Relaxed point defects in CuCd2GaS4 (I-42m)

Each is one defect in a periodic cell, named by the atoms that it adds and removes. Nearby atoms may have rearranged, and its site needn't be the most stable one. Unless it was free, the lattice is the bulk crystal's, which may come from another functional.

Cu in place of one S atom (Cd12Cu7Ga6S23, charge +1), loosely relaxed in r2SCAN:
48
Lattice="2.7785 -8.3355 -5.6473 2.7785 8.3355 -5.6473 8.3355 -2.7785 5.6473" pbc="T T T"
Cu 5.558 0.003 -11.286
Cd 5.543 -2.811 -8.52
Cd 5.841 2.414 -8.425
Cd 8.046 0.27 -8.244
S 6.898 -4.164 -6.852
S 4.143 -1.424 -6.924
S 9.652 -1.281 -6.95
S 4.336 4.097 -6.919
Ga 5.591 -0.049 -5.823
Cu 5.976 2.333 -5.832
Cu 8.36 -2.755 -5.688
Cu 2.805 2.792 -5.696
Ga 5.538 -5.557 -5.629
S 9.731 -4.192 -4.472
S 6.928 -1.368 -4.491
S 4.222 1.38 -4.469
S 6.858 4.11 -4.453
S 4.128 -4.238 -4.382
S 12.476 -1.375 -4.423
S 9.712 1.361 -4.44
S 4.197 6.981 -4.368
S 6.829 -6.968 -4.344
Cd 8.341 -5.576 -2.873
Cd 5.521 -2.761 -2.887
Cd 11.081 -2.792 -2.86
Cd 2.755 -0.008 -2.809
Cd 8.291 -0.023 -2.838
Cd 8.334 5.564 -2.777
Cd 5.495 2.728 -2.699
S 9.707 -6.954 -1.251
S 7.003 -4.091 -1.295
S 9.719 -1.385 -1.252
S 9.746 4.115 -1.263
S 4.176 -1.382 -1.23
S 1.397 1.409 -1.237
S 6.947 1.363 -1.197
Ga 8.339 -8.336 -0.037
Cu 11.109 -5.593 0
Ga 2.757 -2.7 -0.015
Ga 8.357 -2.746 -0.002
Ga 8.35 2.764 -0.018
Cu 5.509 0.027 0.063
Cu 5.785 -5.308 0.18
S 9.727 -4.147 1.222
S 6.931 -1.43 1.239
S 9.714 1.37 1.193
Cd 8.392 -5.627 2.802
Cd 8.326 -0.008 2.804

Cu in place of one S atom (Cd12Cu7Ga6S23, charge +3), loosely relaxed in r2SCAN:
48
Lattice="2.7785 -8.3355 -5.6473 2.7785 8.3355 -5.6473 8.3355 -2.7785 5.6473" pbc="T T T"
Cd 5.639 -2.85 -8.555
S 4.125 -1.487 -7.033
S 6.954 -4.188 -6.919
S 9.666 -1.4 -6.918
S 4.249 4.162 -6.943
Ga 5.586 -5.54 -5.68
Cu 8.35 -2.858 -5.689
Cu 2.786 -2.789 -5.643
Ga 5.177 -0.526 -5.363
Cu 5.211 2.875 -5.268
S 9.779 -4.184 -4.473
S 6.984 -1.424 -4.479
S 12.431 -1.406 -4.494
S 9.674 1.309 -4.485
S 6.894 4.149 -4.484
S 4.181 6.931 -4.502
S 7.018 -6.819 -4.439
S 4.326 -4.071 -4.445
S 4.115 1.196 -4.405
Cd 2.529 -5.215 -3.29
Cd 5.912 -8.57 -3.19
Cd 11.064 -2.749 -2.867
Cd 11.002 2.771 -2.926
Cd 8.45 -5.516 -2.816
Cd 8.333 -0.028 -2.829
Cd 8.39 5.504 -2.751
Cd 5.663 -2.78 -2.736
Cd 2.595 -0.059 -2.642
Cd 5.587 2.646 -2.642
S 9.726 -6.965 -1.218
S 7.089 -4.123 -1.226
S 9.729 -1.403 -1.247
S 4.245 -1.329 -1.246
S 7.033 1.323 -1.18
S 1.351 1.476 -1.175
S 9.769 4.105 -1.219
Ga 8.301 -8.347 -0.104
Ga 2.838 -2.678 -0.105
Cu 11.053 0.002 -0.056
Ga 8.403 -2.749 0.04
Ga 8.384 2.75 0.012
Cu 5.598 0.013 0.079
Cu 5.904 -5.219 0.31
S 9.74 1.363 1.222
S 9.751 -4.177 1.258
S 6.949 -1.454 1.265
Cd 8.315 0.013 2.797
Cu 8.325 -2.769 5.62

Cu in place of one S atom (Cd12Cu7Ga6S23, charge -1), relaxed in r2SCAN:
48
Lattice="2.7785 -8.3355 -5.6473 2.7785 8.3355 -5.6473 8.3355 -2.7785 5.6473" pbc="T T T"
Cd 5.532 -2.694 -8.46
S 9.57 -1.225 -7.025
S 4.327 3.996 -6.975
S 6.957 -4.144 -6.943
S 4.201 -1.325 -6.839
Cu 7.099 1.583 -6.446
Ga 5.585 -5.5 -5.707
Cu 8.361 -2.74 -5.702
Ga 5.519 5.488 -5.682
Cu 2.828 2.794 -5.643
Ga 5.664 0.084 -5.501
S 6.971 -6.921 -4.542
S 4.133 -4.153 -4.55
S 9.773 -4.147 -4.475
S 12.428 -1.353 -4.467
S 4.2 6.917 -4.455
S 9.682 1.306 -4.427
S 6.903 4.108 -4.414
S 6.908 -1.587 -4.313
S 3.993 1.314 -4.289
Cd 5.233 -7.909 -2.899
Cd 3.166 -5.897 -2.923
Cd 8.341 -5.562 -2.933
Cd 5.453 -2.919 -2.81
Cd 11.156 -2.783 -2.812
Cd 8.26 -0.123 -2.838
Cd 11.149 2.626 -2.787
Cd 5.475 2.673 -2.838
Cd 8.238 5.602 -2.804
Cd 2.678 -0.075 -2.717
S 9.673 -6.944 -1.289
S 7.057 -4.129 -1.251
S 6.984 1.39 -1.258
S 9.712 4.142 -1.31
S 4.152 -1.473 -1.211
S 9.741 -1.389 -1.214
S 1.358 1.432 -1.201
Ga 8.285 -8.355 -0.1
Cu 11.07 -5.5 -0.077
Ga 8.394 -2.758 0.026
Cu 5.589 -0.04 -0.04
Ga 8.353 2.783 -0.034
Cu 11.076 5.534 0.002
Cu 5.912 -5.229 0.323
S 6.96 -1.425 1.243
S 9.736 1.43 1.206
S 9.673 -4.215 1.264
Cd 8.357 0.02 2.796

Cu in place of one S atom (Cd12Cu7Ga6S23, charge -3), loosely relaxed in r2SCAN:
48
Lattice="2.7785 -8.3355 -5.6473 2.7785 8.3355 -5.6473 8.3355 -2.7785 5.6473" pbc="T T T"
Cd 5.51 -2.694 -8.495
Cd 7.868 0.19 -8.381
S 4.252 4.064 -7.07
S 4.12 -1.418 -6.858
S 9.688 -1.264 -6.936
S 6.866 -4.092 -6.813
Ga 6.291 -0.244 -6.211
Cu 8.445 -2.762 -5.661
Ga 5.441 5.504 -5.745
Ga 5.502 -5.52 -5.607
Cu 13.797 -2.716 -5.644
Ga 11.13 -0.041 -5.62
Cu 6.054 1.908 -5.275
S 4.113 6.887 -4.567
S 6.875 -6.975 -4.453
S 9.674 1.414 -4.508
S 4.052 -4.208 -4.445
S 9.776 -4.17 -4.398
S 4.024 1.575 -4.351
S 6.833 4.228 -4.377
S 7.045 -1.601 -4.28
S 12.571 -1.248 -4.338
Cd 8.263 -5.574 -2.884
Cd 5.475 -2.87 -2.868
Cd 8.296 0.016 -2.893
Cd 11.105 2.701 -2.867
Cd 11.244 -2.728 -2.823
Cd 2.816 0.033 -2.831
Cd 8.254 5.629 -2.816
Cd 5.419 2.824 -2.695
Cd 3.692 -5.807 -2.261
S 9.663 -6.957 -1.278
S 4.135 -1.441 -1.255
S 9.706 -1.37 -1.264
S 9.683 4.166 -1.301
S 6.96 -4.158 -1.212
S 1.379 1.423 -1.248
S 6.95 1.42 -1.242
Cu 5.432 -5.534 -0.166
Cu 11.093 0.098 -0.085
Cu 11.038 -5.545 -0.027
Ga 8.353 -2.758 -0.035
Cu 5.527 0.004 -0.014
Ga 8.324 2.815 -0.018
S 6.951 -1.397 1.214
S 9.686 1.432 1.181
S 9.69 -4.127 1.25
Cd 8.34 0.031 2.803

Cu in place of one S atom (Cd12Cu7Ga6S23, charge +2, atomic moments summing to 0.7 μB), loosely relaxed in r2SCAN:
48
Lattice="2.7785 -8.3355 -5.6473 2.7785 8.3355 -5.6473 8.3355 -2.7785 5.6473" pbc="T T T"
Cd 5.528 -2.785 -8.471
Cd 5.653 2.617 -8.499
S 6.909 -4.139 -6.863
S 4.138 -1.402 -6.875
S 9.734 -1.408 -6.907
S 4.238 4.131 -6.886
Cu 5.59 2.426 -5.846
Ga 5.541 -5.524 -5.659
Cu 13.856 -2.767 -5.665
Ga 5.531 0.015 -5.739
Cu 2.785 -2.808 -5.62
Cu 8.328 -2.77 -5.641
Cu 2.779 2.786 -5.606
S 9.752 -4.164 -4.46
S 6.929 -1.327 -4.501
S 9.684 1.331 -4.491
S 6.827 4.078 -4.471
S 6.978 -6.841 -4.435
S 4.176 -4.198 -4.371
S 12.467 -1.396 -4.426
S 4.112 1.359 -4.351
S 4.153 6.945 -4.43
Cd 5.836 -8.512 -3.068
Cd 5.572 -2.72 -2.871
Cd 11.089 2.708 -2.915
Cd 8.399 -5.508 -2.816
Cd 11.082 -2.79 -2.821
Cd 8.312 -0.033 -2.837
Cd 8.384 5.453 -2.811
Cd 2.668 -0.058 -2.723
Cd 5.49 2.711 -2.678
S 7.006 -4.075 -1.278
S 9.727 -6.955 -1.237
S 4.187 -1.381 -1.215
S 9.728 -1.371 -1.23
S 1.372 1.433 -1.199
S 6.988 1.37 -1.214
S 9.773 4.08 -1.244
Ga 8.354 -8.342 -0.047
Ga 2.772 -2.717 -0.037
Ga 8.363 -2.734 0.003
Cu 5.569 0.023 0.033
Ga 8.346 2.765 0.005
Cu 5.807 -5.265 0.222
S 9.718 -4.156 1.229
S 6.926 -1.438 1.247
S 9.705 1.398 1.242
Cd 8.317 -0.015 2.801

Cu in place of one S atom (Cd12Cu7Ga6S23, charge -2, atomic moments summing to 0.5 μB), relaxed in r2SCAN:
48
Lattice="2.7785 -8.3355 -5.6473 2.7785 8.3355 -5.6473 8.3355 -2.7785 5.6473" pbc="T T T"
Cd 5.54 -2.68 -8.469
S 9.526 -1.21 -7.014
S 4.363 3.982 -6.969
S 6.952 -4.156 -6.949
S 4.12 -1.402 -6.85
Cu 7.104 1.593 -6.445
Ga 5.579 -5.507 -5.702
Cu 8.346 -2.739 -5.692
Ga 11.009 -0.015 -5.714
Ga 5.553 5.456 -5.655
Ga 5.654 0.051 -5.62
Cu 2.854 2.807 -5.636
S 6.955 -6.927 -4.529
S 4.13 -4.167 -4.54
S 9.767 -4.155 -4.474
S 12.421 -1.344 -4.483
S 4.207 6.899 -4.474
S 9.698 1.37 -4.395
S 6.966 4.137 -4.37
S 6.894 -1.581 -4.309
S 4.023 1.315 -4.305
Cd 5.177 -7.914 -2.881
Cd 3.175 -5.932 -2.902
Cd 8.315 -5.558 -2.917
Cd 8.273 -0.099 -2.869
Cd 5.506 2.689 -2.863
Cd 5.461 -2.943 -2.796
Cd 11.171 -2.774 -2.827
Cd 11.176 2.618 -2.762
Cd 8.233 5.637 -2.768
Cd 2.711 -0.065 -2.725
S 9.638 -6.969 -1.284
S 6.982 1.384 -1.256
S 9.714 4.141 -1.301
S 7.097 -4.093 -1.234
S 4.159 -1.476 -1.21
S 9.777 -1.343 -1.235
S 1.36 1.427 -1.207
Cu 11.02 -5.545 -0.047
Ga 8.43 -2.72 0.01
Cu 5.584 -0.042 -0.032
Ga 8.352 2.781 -0.036
Cu 11.075 5.533 0.005
Cu 5.864 -5.267 0.208
S 9.738 1.429 1.204
S 9.674 -4.195 1.279
S 6.973 -1.416 1.25
Cd 8.352 0.031 2.806

Cu in place of one Ga atom (Cd12Cu7Ga5S24, charge -2), relaxed in r2SCAN:
48
Lattice="2.7785 -8.3355 -5.6473 2.7785 8.3355 -5.6473 8.3355 -2.7785 5.6473" pbc="T T T"
Cd 5.501 -2.741 -8.424
Cd 8.284 0.067 -8.435
Cd 5.63 2.73 -8.429
S 6.939 -4.183 -6.882
S 4.167 -1.395 -6.862
S 9.729 -1.382 -6.887
S 6.944 1.38 -6.851
S 4.189 4.184 -6.88
Cu 5.557 -0.017 -5.656
Ga 5.555 -5.532 -5.648
Cu 8.319 -2.776 -5.616
Cu 13.882 -2.784 -5.632
Ga 11.091 -0.02 -5.632
Cu 2.812 2.773 -5.603
Ga 5.561 5.555 -5.643
S 6.934 -6.936 -4.434
S 4.163 -4.179 -4.424
S 9.74 -4.192 -4.427
S 6.938 -1.395 -4.44
S 12.474 -1.373 -4.393
S 4.178 1.37 -4.44
S 9.734 1.37 -4.402
S 6.938 4.181 -4.408
S 4.187 6.922 -4.404
Cd 5.612 -2.749 -2.876
Cd 8.295 -0.093 -2.865
Cd 2.833 0.062 -2.859
Cd 5.485 2.73 -2.872
Cd 8.32 -5.547 -2.828
Cd 11.152 -2.845 -2.776
Cd 11.123 2.764 -2.824
Cd 8.326 5.562 -2.826
S 6.97 1.404 -1.262
S 9.679 -6.984 -1.235
S 6.972 -4.142 -1.215
S 4.151 -1.419 -1.243
S 9.734 -1.389 -1.221
S 1.396 1.4 -1.216
S 9.705 4.147 -1.231
Cu 11.102 -5.549 -0.052
Cu 5.553 -5.572 -0.037
Ga 8.372 -2.774 -0.01
Cu 5.564 -0.003 -0.027
Ga 8.319 2.76 -0.001
S 9.715 -4.157 1.247
S 6.973 -1.403 1.229
S 9.709 1.405 1.219
Cd 8.351 0.009 2.826

Cu in place of one Ga atom (Cd12Cu7Ga5S24, charge -1, atomic moments summing to 0.9 μB), relaxed in r2SCAN:
48
Lattice="2.7785 -8.3355 -5.6473 2.7785 8.3355 -5.6473 8.3355 -2.7785 5.6473" pbc="T T T"
Cu 5.551 -0.004 -11.283
Cd 5.507 -2.723 -8.439
Cd 5.629 2.728 -8.445
S 6.935 -4.17 -6.892
S 4.141 -1.379 -6.874
S 9.735 -1.379 -6.893
S 6.959 1.367 -6.866
S 4.2 4.168 -6.879
Cu 5.548 -0.013 -5.671
Ga 5.556 -5.533 -5.648
Cu 8.306 -2.749 -5.615
Ga 11.101 -0.016 -5.633
Cu 2.816 2.752 -5.6
Ga 5.562 5.55 -5.639
S 6.94 -6.927 -4.441
S 4.169 -4.174 -4.426
S 9.727 -4.186 -4.43
S 6.933 -1.363 -4.414
S 12.482 -1.374 -4.402
S 4.176 1.341 -4.414
S 9.742 1.372 -4.407
S 6.94 4.168 -4.416
S 4.189 6.925 -4.41
Cd 5.592 -2.757 -2.859
Cd 5.511 2.742 -2.862
Cd 5.532 -8.281 -2.816
Cd 8.319 -5.556 -2.821
Cd 11.133 -2.821 -2.805
Cd 8.322 -0.053 -2.845
Cd 2.799 0.024 -2.829
Cd 11.121 2.756 -2.815
Cd 8.331 5.548 -2.83
S 6.964 1.402 -1.252
S 9.688 -6.977 -1.233
S 6.969 -4.141 -1.221
S 4.153 -1.421 -1.234
S 9.726 -1.396 -1.22
S 1.4 1.403 -1.217
S 9.71 4.147 -1.228
Cu 5.556 -5.58 -0.047
Cu 11.101 -5.541 -0.043
Ga 8.357 -2.778 0.002
Cu 5.563 -0.008 -0.021
Ga 8.325 2.764 -0.011
S 9.703 -4.165 1.248
S 6.967 -1.405 1.233
S 9.719 1.399 1.227
Cd 8.342 0 2.829

Cd in place of one S atom (Cd13Cu6Ga6S23, charge +2), relaxed in r2SCAN:
48
Lattice="2.7785 -8.3355 -5.6473 2.7785 8.3355 -5.6473 8.3355 -2.7785 5.6473" pbc="T T T"
Cd 5.563 -2.833 -8.515
S 4.099 -1.458 -6.959
S 6.937 -4.184 -6.914
S 9.664 -1.353 -6.91
S 4.222 4.101 -6.893
Cd 7.136 1.59 -6.583
Ga 5.563 -5.548 -5.694
Cu 8.314 -2.803 -5.681
Ga 5.304 -0.248 -5.52
S 9.735 -4.173 -4.466
S 4.227 -4.136 -4.451
S 12.439 -1.4 -4.47
S 4.158 6.89 -4.473
S 6.953 -6.889 -4.447
S 6.931 -1.397 -4.45
S 4.142 1.343 -4.425
S 9.707 1.341 -4.415
S 6.904 4.14 -4.41
Cd 5.65 -8.424 -3.025
Cd 2.682 -5.455 -3.041
Cd 8.395 -5.558 -2.857
Cd 11.054 -2.767 -2.856
Cd 5.558 -2.78 -2.792
Cd 2.724 -0.015 -2.765
Cd 8.292 -0.026 -2.786
Cd 5.536 2.711 -2.798
Cd 11.12 2.763 -2.797
Cd 8.343 5.548 -2.798
S 7.063 -4.096 -1.267
S 9.709 -6.969 -1.243
S 4.166 -1.403 -1.22
S 9.73 -1.384 -1.23
S 1.379 1.416 -1.21
S 6.949 1.385 -1.217
S 9.717 4.143 -1.235
Ga 8.316 -8.332 -0.067
Cu 11.074 -5.577 -0.009
Ga 2.792 -2.795 -0.048
Ga 8.392 -2.735 0.036
Cu 5.56 -0.001 0.01
Cu 11.11 -0.001 -0.007
Ga 8.337 2.769 -0.009
Cu 11.103 5.553 -0.011
Cu 5.967 -5.147 0.372
S 6.948 -1.419 1.238
S 9.701 1.383 1.206
S 9.718 -4.169 1.253
Cd 8.339 -0.009 2.804

Cd in place of one S atom (Cd13Cu6Ga6S23, charge +4), loosely relaxed in r2SCAN:
48
Lattice="2.7785 -8.3355 -5.6473 2.7785 8.3355 -5.6473 8.3355 -2.7785 5.6473" pbc="T T T"
Cd 5.574 -2.818 -8.541
S 4.048 -1.479 -7
S 6.91 -4.136 -6.904
S 9.658 -1.405 -6.915
S 4.266 4.068 -6.878
Cd 6.095 2.282 -5.981
Ga 5.573 -5.526 -5.681
Cu 8.307 -2.805 -5.663
Ga 5.158 -0.507 -5.381
S 9.749 -4.158 -4.475
S 6.95 -1.395 -4.451
S 12.407 -1.417 -4.504
S 9.659 1.303 -4.456
S 4.147 6.945 -4.477
S 6.995 -6.796 -4.425
S 4.323 -4.042 -4.435
S 4.168 1.318 -4.434
S 6.894 4.194 -4.38
Cd 2.533 -5.229 -3.343
Cd 5.897 -8.555 -3.179
Cd 11.015 -2.729 -2.864
Cd 11.059 2.731 -2.908
Cd 8.438 -5.496 -2.812
Cd 8.293 -0.009 -2.773
Cd 5.644 -2.768 -2.701
Cd 2.635 -0.031 -2.655
Cd 5.541 2.74 -2.658
S 9.703 -6.958 -1.215
S 7.068 -4.125 -1.2
S 4.2 -1.355 -1.207
S 9.705 -1.391 -1.222
S 6.962 1.361 -1.186
S 1.355 1.471 -1.178
S 9.786 4.054 -1.211
Ga 8.28 -8.345 -0.105
Ga 2.78 -2.693 -0.052
Cu 11.087 -5.588 0.031
Cu 11.039 -0.002 0.004
Ga 8.335 2.753 0.019
Ga 8.378 -2.733 0.062
Cu 5.552 0.032 0.086
Cu 5.848 -5.244 0.326
S 9.708 1.376 1.225
S 9.752 -4.154 1.277
S 6.942 -1.415 1.265
Cd 8.316 0.024 2.814
Cd 5.705 -2.779 2.955
Cu 8.296 -2.763 5.601

Cd in place of one S atom (Cd13Cu6Ga6S23, charge -2), loosely relaxed in r2SCAN:
48
Lattice="2.7785 -8.3355 -5.6473 2.7785 8.3355 -5.6473 8.3355 -2.7785 5.6473" pbc="T T T"
Cd 5.524 -2.74 -8.502
S 6.97 -4.161 -6.978
S 9.373 -1.067 -6.985
S 4.488 3.888 -6.967
S 4.003 -1.529 -6.924
Cd 7.172 1.711 -6.506
Ga 5.606 -5.49 -5.713
Cu 8.311 -2.72 -5.7
Ga 5.603 -0.151 -5.75
Ga 10.901 0.064 -5.698
Ga 5.656 5.385 -5.663
Cu 2.915 2.779 -5.635
S 12.279 -1.4 -4.6
S 4.138 6.74 -4.62
S 6.946 -6.918 -4.51
S 9.717 -4.181 -4.491
S 4.176 -4.127 -4.548
S 6.893 -1.581 -4.271
S 4.129 1.285 -4.346
S 9.794 1.455 -4.24
S 7.046 4.28 -4.205
Cd 4.991 -8.012 -3.179
Cd 3.067 -5.986 -3.189
Cd 8.277 -5.54 -2.872
Cd 8.3 -0.078 -2.862
Cd 5.566 2.697 -2.89
Cd 11.11 -2.793 -2.847
Cd 5.494 -2.971 -2.729
Cd 2.795 -0.029 -2.727
Cd 11.303 2.655 -2.624
Cd 8.223 5.816 -2.601
S 9.599 -6.981 -1.265
S 9.676 4.137 -1.309
S 4.195 -1.464 -1.181
S 9.805 -1.328 -1.223
S 1.388 1.434 -1.21
S 6.973 1.368 -1.247
S 7.127 -4.077 -1.146
Cu 10.944 -5.586 -0.007
Cu 5.606 -0.034 0.02
Ga 8.338 2.768 -0.035
Ga 8.464 -2.693 0.056
Cu 5.913 -5.186 0.369
S 9.73 1.382 1.17
S 9.714 -4.171 1.332
S 6.985 -1.403 1.301
Cd 8.351 0.054 2.832
Cu 8.289 -2.793 5.58

Cd in place of one S atom (Cd13Cu6Ga6S23, charge -4), loosely relaxed in r2SCAN:
48
Lattice="2.7785 -8.3355 -5.6473 2.7785 8.3355 -5.6473 8.3355 -2.7785 5.6473" pbc="T T T"
Cd 5.519 -2.691 -8.544
Cd 7.867 0.377 -8.492
Cd 6.063 2.395 -8.334
S 4.47 4.137 -6.971
S 4.06 -1.446 -6.915
S 9.639 -1.145 -6.936
S 6.831 -4.051 -6.778
Ga 6.494 -0.86 -6.401
Cu 8.377 -2.648 -5.652
Cu 2.884 3.161 -5.665
Ga 5.494 -5.544 -5.637
Cd 6.044 1.517 -5.492
Cu 8.25 2.817 -5.148
S 4.15 6.923 -4.578
S 6.913 -6.946 -4.502
S 4.026 -4.208 -4.534
S 9.719 -4.097 -4.429
S 12.474 -1.286 -4.442
S 9.776 1.384 -4.292
S 6.881 4.37 -4.187
S 7.043 -1.629 -4.06
S 3.863 1.772 -4.108
Cd 8.178 -5.442 -2.839
Cd 5.354 -2.936 -2.819
Cd 11.14 -2.659 -2.788
Cd 2.733 -0.013 -2.814
Cd 8.392 -0.049 -2.705
Cd 11.217 2.75 -2.719
Cd 5.478 2.906 -2.625
S 9.632 -6.948 -1.356
S 6.269 -4.718 -1.379
S 1.332 1.453 -1.269
S 9.661 4.213 -1.298
S 4.212 -1.331 -1.223
S 10.007 -1.109 -1.182
S 6.966 1.47 -1.22
Ga 8.624 -3.227 -0.693
Cu 10.984 -5.575 -0.098
Cu 11.045 -11.052 -0.043
Ga 8.328 -8.284 -0.007
Ga 2.841 -2.721 -0.035
Ga 8.292 2.896 -0.008
Cu 5.647 0.008 0.074
S 7.055 -1.485 1.077
S 9.639 1.526 1.199
S 9.761 -4.243 1.32
Cd 8.267 -0.036 2.684
Cd 5.621 -2.446 2.84

Cd in place of one S atom (Cd13Cu6Ga6S23, charge +1, atomic moments summing to 0.6 μB), relaxed in r2SCAN:
48
Lattice="2.7785 -8.3355 -5.6473 2.7785 8.3355 -5.6473 8.3355 -2.7785 5.6473" pbc="T T T"
Cd 5.529 -2.772 -8.475
S 9.616 -1.305 -6.963
S 6.951 -4.155 -6.929
S 4.134 -1.4 -6.888
S 4.259 4.047 -6.926
Cd 7.133 1.602 -6.608
Ga 5.58 -5.521 -5.714
Cu 8.334 -2.779 -5.676
Ga 5.549 5.511 -5.688
Cu 2.788 2.779 -5.638
Ga 5.448 -0.103 -5.511
S 6.993 -6.881 -4.515
S 9.755 -4.159 -4.465
S 4.21 -4.117 -4.515
S 12.417 -1.394 -4.476
S 4.159 6.886 -4.47
S 6.919 -1.483 -4.371
S 9.687 1.322 -4.42
S 6.897 4.115 -4.408
S 4.061 1.329 -4.34
Cd 2.835 -5.575 -3.053
Cd 5.541 -8.252 -3.042
Cd 8.378 -5.551 -2.88
Cd 5.517 -2.836 -2.784
Cd 11.094 -2.784 -2.822
Cd 8.279 -0.082 -2.8
Cd 5.5 2.688 -2.804
Cd 11.12 2.705 -2.789
Cd 8.305 5.563 -2.801
Cd 2.704 -0.052 -2.733
S 9.689 -6.965 -1.257
S 7.072 -4.103 -1.254
S 9.713 4.14 -1.262
S 4.159 -1.436 -1.2
S 9.74 -1.388 -1.216
S 1.372 1.423 -1.198
S 6.973 1.387 -1.238
Ga 8.295 -8.341 -0.083
Cu 11.055 -5.544 -0.037
Ga 8.403 -2.742 0.041
Cu 5.589 -0.022 -0.019
Ga 8.341 2.771 -0.014
Cu 11.089 5.545 -0.009
Cu 5.97 -5.154 0.379
S 6.956 -1.422 1.245
S 9.715 1.403 1.212
S 9.695 -4.194 1.269
Cd 8.348 0.001 2.806

Cd in place of one S atom (Cd13Cu6Ga6S23, charge -1, atomic moments summing to 0.5 μB), loosely relaxed in r2SCAN:
48
Lattice="2.7785 -8.3355 -5.6473 2.7785 8.3355 -5.6473 8.3355 -2.7785 5.6473" pbc="T T T"
Cd 5.526 -2.72 -8.482
S 6.972 -4.133 -6.963
S 9.453 -1.124 -7.021
S 4.434 3.909 -6.976
S 4.102 -1.42 -6.877
Cd 7.146 1.641 -6.473
Ga 5.607 -5.478 -5.721
Cu 8.335 -2.708 -5.703
Ga 10.97 0.029 -5.733
Ga 5.591 5.422 -5.679
Cu 2.875 2.785 -5.647
Ga 5.542 -0.067 -5.549
S 12.319 -1.405 -4.566
S 4.145 6.808 -4.568
S 6.987 -6.898 -4.549
S 9.745 -4.154 -4.489
S 4.173 -4.125 -4.547
S 6.886 -1.572 -4.287
S 4.037 1.299 -4.285
S 9.755 1.379 -4.308
S 6.975 4.205 -4.285
Cd 5.131 -7.982 -3.158
Cd 3.095 -5.975 -3.173
Cd 8.325 -5.544 -2.899
Cd 11.114 -2.784 -2.824
Cd 8.288 -0.105 -2.836
Cd 5.524 2.686 -2.846
Cd 5.478 -2.945 -2.748
Cd 2.713 -0.06 -2.686
Cd 11.249 2.633 -2.688
Cd 8.234 5.722 -2.689
S 9.639 -6.962 -1.272
S 6.984 1.376 -1.252
S 9.691 4.128 -1.322
S 7.107 -4.098 -1.195
S 4.174 -1.47 -1.186
S 9.768 -1.367 -1.201
S 1.368 1.449 -1.192
Cu 11.061 5.534 -0.059
Cu 11.01 -5.543 -0.04
Cu 5.613 -0.044 -0.015
Ga 8.346 2.777 -0.034
Ga 8.43 -2.73 0.063
Cu 5.952 -5.175 0.389
S 9.737 1.41 1.186
S 9.703 -4.196 1.308
S 6.977 -1.41 1.279
Cd 8.358 0.045 2.813

Cd in place of one Ga atom (Cd13Cu6Ga5S24, charge -1), loosely relaxed in r2SCAN:
48
Lattice="2.7785 -8.3355 -5.6473 2.7785 8.3355 -5.6473 8.3355 -2.7785 5.6473" pbc="T T T"
Cd 5.532 -2.796 -8.499
S 4.028 -1.526 -6.997
S 7.087 1.521 -6.993
S 6.919 -4.159 -6.879
S 9.721 -1.392 -6.898
S 4.189 4.181 -6.884
Ga 5.55 -5.529 -5.65
Cu 8.358 -2.817 -5.664
Cd 5.558 -0.009 -5.656
Cu 13.875 -2.79 -5.633
Ga 11.078 -0.026 -5.646
Ga 5.562 5.543 -5.642
S 6.952 -6.921 -4.463
S 4.172 -4.152 -4.435
S 9.727 -4.215 -4.448
S 12.466 -1.378 -4.411
S 9.736 1.364 -4.401
S 6.943 4.179 -4.406
S 4.186 6.92 -4.421
S 7.076 -1.52 -4.294
S 4.047 1.508 -4.289
Cd 5.572 -8.311 -2.861
Cd 2.798 -5.551 -2.85
Cd 8.324 -5.556 -2.833
Cd 5.578 -2.809 -2.803
Cd 11.087 -2.812 -2.85
Cd 2.769 0.023 -2.781
Cd 8.363 -0.042 -2.793
Cd 5.543 2.792 -2.802
Cd 11.114 2.767 -2.823
S 9.657 -7.001 -1.241
S 7.017 -4.142 -1.202
S 4.154 -1.422 -1.225
S 9.764 -1.406 -1.204
S 1.371 1.416 -1.193
S 6.97 1.398 -1.25
S 9.709 4.147 -1.23
Cu 11.032 -5.599 -0.015
Cu 5.615 -5.516 0.012
Ga 8.383 -2.766 0.011
Cu 5.57 -0.011 -0.024
Cu 11.106 0.048 0.004
Ga 8.325 2.765 -0.008
S 6.974 -1.403 1.227
S 9.68 1.394 1.209
S 9.72 -4.157 1.262
Cd 5.566 -2.776 2.819
Cd 8.338 0.004 2.828

Ga in place of one S atom (Cd12Cu6Ga7S23, charge +1), relaxed in r2SCAN:
48
Lattice="2.7785 -8.3355 -5.6473 2.7785 8.3355 -5.6473 8.3355 -2.7785 5.6473" pbc="T T T"
Cd 5.535 -2.722 -8.451
S 9.579 -1.259 -6.996
S 6.972 -4.116 -6.924
S 4.287 3.979 -6.943
S 4.228 -1.3 -6.835
Ga 7.007 1.492 -6.579
Ga 5.589 -5.495 -5.74
Cu 8.365 -2.746 -5.667
Ga 5.526 5.489 -5.69
Cu 2.8 2.782 -5.61
Ga 5.538 -0.011 -5.38
S 7.011 -6.859 -4.552
S 4.207 -4.092 -4.558
S 9.79 -4.121 -4.459
S 12.427 -1.367 -4.478
S 9.663 1.302 -4.452
S 4.168 6.907 -4.472
S 6.88 4.081 -4.428
S 6.932 -1.507 -4.31
S 4.028 1.323 -4.264
Cd 5.494 -8.127 -3.057
Cd 2.979 -5.645 -3.062
Cd 8.387 -5.527 -2.907
Cd 5.495 -2.863 -2.78
Cd 11.136 -2.759 -2.792
Cd 8.302 -0.097 -2.77
Cd 11.124 2.647 -2.798
Cd 5.493 2.686 -2.772
Cd 8.265 5.559 -2.811
Cd 2.66 -0.091 -2.712
S 9.698 -6.941 -1.279
S 7.044 -4.141 -1.254
S 9.72 4.136 -1.296
S 4.144 -1.461 -1.196
S 9.74 -1.407 -1.176
S 1.365 1.436 -1.203
S 6.992 1.392 -1.223
Ga 8.303 -8.334 -0.109
Cu 11.082 -5.487 -0.081
Ga 8.371 -2.773 0.045
Cu 5.591 -0.041 -0.035
Ga 8.36 2.788 -0.008
Cu 11.072 5.542 -0.022
Cu 5.813 -5.311 0.229
S 6.939 -1.435 1.247
S 9.74 1.427 1.226
S 9.677 -4.227 1.261
Cd 8.348 0.003 2.788
